Relaxed crystal structures

Li2Be4SiP2 (I4/mmm), relaxed in r2SCAN:
{"group": "I4/mmm", "cell": {"a": 3.665, "c": 17.216}, "sites": [["Si", "2a", 0, 0, 0], ["Be", "8g", 0, 0.5, 0.0783], ["P", "4e", 0, 0, 0.3478], ["Li", "4e", 0, 0, 0.1983]]}

KBe4P3 (P-43m), relaxed in r2SCAN:
{"group": "P-43m", "cell": {"a": 5.195}, "sites": [["K", "1b", 0.5, 0.5, 0.5], ["Be", "4e", 0.1804, 0.1804, 0.1804], ["P", "3d", 0.5, 0, 0]]}

Be3P2 (P63mc), relaxed in r2SCAN:
{"group": "P6_3mc", "cell": {"a": 3.576, "c": 11.934}, "sites": [["P", "2a", 0, 0, 0], ["P", "2b", "1/3", "2/3", 0.2489], ["Be", "2a", 0, 0, 0.1951], ["Be", "2b", "1/3", "2/3", 0.0763], ["Be", "2b", "1/3", "2/3", 0.4257]]}

Be6AsP3 (P-3m1), relaxed in r2SCAN:
{"group": "P-3m1", "cell": {"a": 3.615, "c": 12.242}, "sites": [["As", "1a", 0, 0, 0], ["P", "1b", 0, 0, 0.5], ["P", "2d", "1/3", "2/3", 0.2509], ["Be", "2c", 0, 0, 0.2153], ["Be", "2d", "1/3", "2/3", 0.0812], ["Be", "2d", "1/3", "2/3", 0.4291]]}

Be3P2 (P-3m1), relaxed in r2SCAN:
{"group": "P-3m1", "cell": {"a": 3.574, "c": 12.084}, "sites": [["P", "1a", 0, 0, 0], ["P", "1b", 0, 0, 0.5], ["P", "2d", "1/3", "2/3", 0.2474], ["Be", "2c", 0, 0, 0.2042], ["Be", "2d", "1/3", "2/3", 0.0767], ["Be", "2d", "1/3", "2/3", 0.4277]]}

LiBe4P3 (I-4m2), relaxed in r2SCAN:
{"group": "I-4m2", "cell": {"a": 3.615, "c": 17.505}, "sites": [["P", "2a", 0, 0, 0], ["P", "4e", 0, 0, 0.3536], ["Be", "4f", 0, 0.5, 0.0804], ["Be", "4f", 0, 0.5, 0.9194], ["Li", "2c", 0, 0.5, 0.25]]}

LiBe4P3 (Cm), relaxed in r2SCAN:
{"group": "Im", "cell": {"a": 10.896, "b": 3.605, "c": 5.534, "beta": 94.72}, "sites": [["P", "2a", 0, 0, 0], ["P", "2a", 0.3484, 0, -0.0467], ["P", "2a", 0.6523, 0, 0.0433], ["Be", "2a", 0.5111, 0, 0.7445], ["Be", "2a", 0.1602, 0, 0.7596], ["Be", "2a", 0.4946, 0, 0.2558], ["Be", "2a", 0.8385, 0, 0.2323], ["Li", "2a", 0.7995, 0, 0.7337]]}

LiBe4P3 (I4mm), relaxed in r2SCAN:
{"group": "I4mm", "cell": {"a": 3.592, "c": 17.755}, "sites": [["P", "2a", 0, 0, 0], ["P", "2a", 0, 0, 0.6461], ["P", "2a", 0, 0, 0.3538], ["Be", "4b", 0, 0.5, 0.0767], ["Be", "4b", 0, 0.5, 0.9171], ["Li", "2a", 0, 0, 0.2144]]}

LiBe4P3 (Cmcm), relaxed in r2SCAN:
{"group": "Cmcm", "cell": {"a": 3.586, "b": 11.899, "c": 9.979}, "sites": [["Li", "4c", 0, 0.1253, 0.25], ["Be", "8f", 0, 0.1806, 0.5536], ["Be", "8f", 0, 0.4604, 0.1297], ["P", "4c", 0, 0.9057, 0.25], ["P", "8f", 0, 0.3668, 0.5573]]}
